Relaxed crystal structures

Nb5S4 (I4/m), relaxed in r2SCAN+D4:
{"group": "I4/m", "cell": {"a": 9.638, "c": 3.324}, "sites": [["Nb", "2a", 0, 0, 0], ["Nb", "8h", 0.2979, 0.3746, 0], ["S", "8h", 0.0604, 0.274, 0]]}

Nb2BS (P63/mmc), relaxed in r2SCAN+D4:
{"group": "P6_3/mmc", "cell": {"a": 3.355, "c": 11.569}, "sites": [["Nb", "4f", "1/3", "2/3", 0.6004], ["B", "2a", 0, 0, 0], ["S", "2c", "1/3", "2/3", 0.25]]}

Nb3Te4S2 (C2/m), relaxed in r2SCAN+D4:
{"group": "C2/m", "cell": {"a": 14.664, "b": 3.603, "c": 9.187, "beta": 111.32}, "sites": [["Nb", "2a", 0, 0, 0], ["Nb", "4i", 0.362, 0, 0.7166], ["Te", "4i", 0.3036, 0, 0.3765], ["Te", "4i", 0.3545, 0, 0.0051], ["S", "4i", 0.0318, 0, 0.2935]]}

Nb2Se2S (P21/m), relaxed in r2SCAN+D4:
{"group": "P2_1/m", "cell": {"a": 6.463, "b": 3.437, "c": 9.131, "beta": 104.71}, "sites": [["Nb", "2e", 0.1204, 0.25, 0.1371], ["Nb", "2e", 0.3242, 0.25, 0.5089], ["Se", "2e", 0.7256, 0.25, 0.0143], ["Se", "2e", 0.972, 0.25, 0.6571], ["S", "2e", 0.5117, 0.25, 0.3074]]}

Nb2Se2S (P21/m), relaxed in r2SCAN+D4:
{"group": "P2_1/m", "cell": {"a": 6.451, "b": 3.373, "c": 9.117, "beta": 102.96}, "sites": [["Nb", "2e", 0.1125, 0.25, 0.1415], ["Nb", "2e", 0.3077, 0.25, 0.4999], ["Se", "2e", 0.7274, 0.25, 0.014], ["S", "2e", 0.9627, 0.25, 0.655], ["Se", "2e", 0.5285, 0.25, 0.2973]]}

Zr2Se2S (P21/m), relaxed in r2SCAN+D4:
{"group": "P2_1/m", "cell": {"a": 6.598, "b": 3.753, "c": 9.586, "beta": 104.8}, "sites": [["Zr", "2e", 0.1466, 0.25, 0.1588], ["Zr", "2e", 0.2859, 0.25, 0.5048], ["Se", "2e", 0.7447, 0.25, 0.0037], ["Se", "2e", 0.9754, 0.25, 0.6634], ["S", "2e", 0.5193, 0.25, 0.3283]]}

Nb3SeS3 (P63/m), relaxed in r2SCAN+D4:
{"group": "P6_3/m", "cell": {"a": 9.783, "c": 3.437}, "sites": [["Nb", "6h", 0.4799, 0.1043, 0.25], ["Se", "2c", "1/3", "2/3", 0.25], ["S", "6h", 0.3508, 0.2883, 0.25]]}
